Relaxed point defects in NaYZr2N4 (R-3m)

Each is one defect in a periodic cell, named by the atoms that it adds and removes. Nearby atoms may have rearranged, and its site needn't be the most stable one. Unless it was free, the lattice is the bulk crystal's, which may come from another functional.

One N vacancy (N47Na12Y12Zr24), relaxed in PBEsol:
95
Lattice="9.9093 5.7212 0 0 -11.4423 0 3.3031 -15.2564 -11.0975" pbc="T T T"
N 3.304 -13.349 -9.368
N 9.91 -13.349 -9.369
N 4.945 -21.911 -9.337
N 3.318 -19.09 -9.34
N 9.896 -19.091 -9.34
N 4.98 -16.213 -9.337
N 8.236 -16.211 -9.337
N 11.552 -16.215 -9.345
N 6.607 -13.337 -9.347
N 8.269 -10.466 -9.339
N 11.571 -10.494 -9.343
Zr 3.313 -17.171 -8.364
Zr 9.893 -17.171 -8.368
Zr 4.947 -14.275 -8.391
Zr 8.259 -14.277 -8.388
Zr 11.531 -14.312 -8.391
Zr 3.28 -11.46 -8.388
Zr 9.927 -11.461 -8.389
Zr 6.603 -11.426 -8.368
Zr 11.584 -8.59 -8.39
Zr 4.839 -20.086 -8.302
Zr 6.602 -17.034 -8.299
Zr 8.369 -8.646 -8.302
N 4.944 -18.11 -6.968
N 3.292 -15.251 -6.978
N 6.611 -15.286 -6.975
N 9.926 -15.249 -6.979
N 4.957 -12.413 -6.978
N 8.258 -12.41 -6.977
N 11.55 -12.388 -6.978
N 3.33 -9.522 -6.974
N 6.609 -9.55 -6.968
N 9.884 -9.518 -6.975
N 8.271 -6.67 -6.969
N 11.574 -6.667 -6.978
Y 6.607 -7.629 -5.58
Y 4.946 -16.214 -5.529
Y 3.303 -13.351 -5.546
Y 6.606 -13.356 -5.545
Y 9.909 -13.35 -5.547
Y 1.658 -10.486 -5.545
Y 4.963 -10.494 -5.531
Y 8.251 -10.495 -5.53
Y 11.556 -10.486 -5.544
Y 3.303 -7.619 -5.53
Y 9.91 -7.619 -5.53
Y 8.267 -4.773 -5.53
N 1.654 -14.304 -4.134
N 4.952 -14.299 -4.135
N 6.605 -11.453 -4.131
N 3.3 -11.447 -4.133
N 9.911 -11.446 -4.134
N 1.646 -8.58 -4.136
N 4.953 -8.58 -4.141
N 8.257 -8.582 -4.14
N 3.293 -5.717 -4.129
N 6.606 -5.722 -4.139
N 9.919 -5.717 -4.13
N 8.256 -2.858 -4.135
Zr 1.655 -12.392 -2.72
Zr 4.956 -12.397 -2.719
Zr 3.305 -9.535 -2.715
Zr 6.608 -9.534 -2.719
Zr 9.909 -9.536 -2.718
Zr 1.649 -6.674 -2.72
Zr 4.959 -6.677 -2.721
Zr 8.257 -6.676 -2.717
Zr 3.302 -3.814 -2.711
Zr 6.61 -3.815 -2.718
Zr 9.913 -3.813 -2.718
Zr 8.259 -0.957 -2.716
N 1.655 -10.487 -1.756
N 4.956 -10.489 -1.761
N 3.303 -7.629 -1.757
N 6.605 -7.629 -1.76
N 9.907 -7.628 -1.757
N 1.646 -4.767 -1.751
N 4.955 -4.77 -1.756
N 8.258 -4.769 -1.761
N 6.606 -1.912 -1.752
N 9.909 -1.908 -1.754
N 8.256 0.953 -1.761
N 3.302 -1.906 -1.75
Na 1.65 -8.583 -0.011
Na 4.955 -8.584 -0.01
Na 3.301 -5.781 -0.037
Na 0.002 -5.721 -0.003
Na 6.603 -5.718 -0.003
Na 9.908 -5.72 -0.011
Na 8.26 -2.86 -0.01
Na 1.6 -2.831 -0.037
Na 5.004 -2.831 -0.035
Na 3.304 -0.003 -0.003
Na 6.607 0 -0.011
Na 8.256 2.861 -0.01
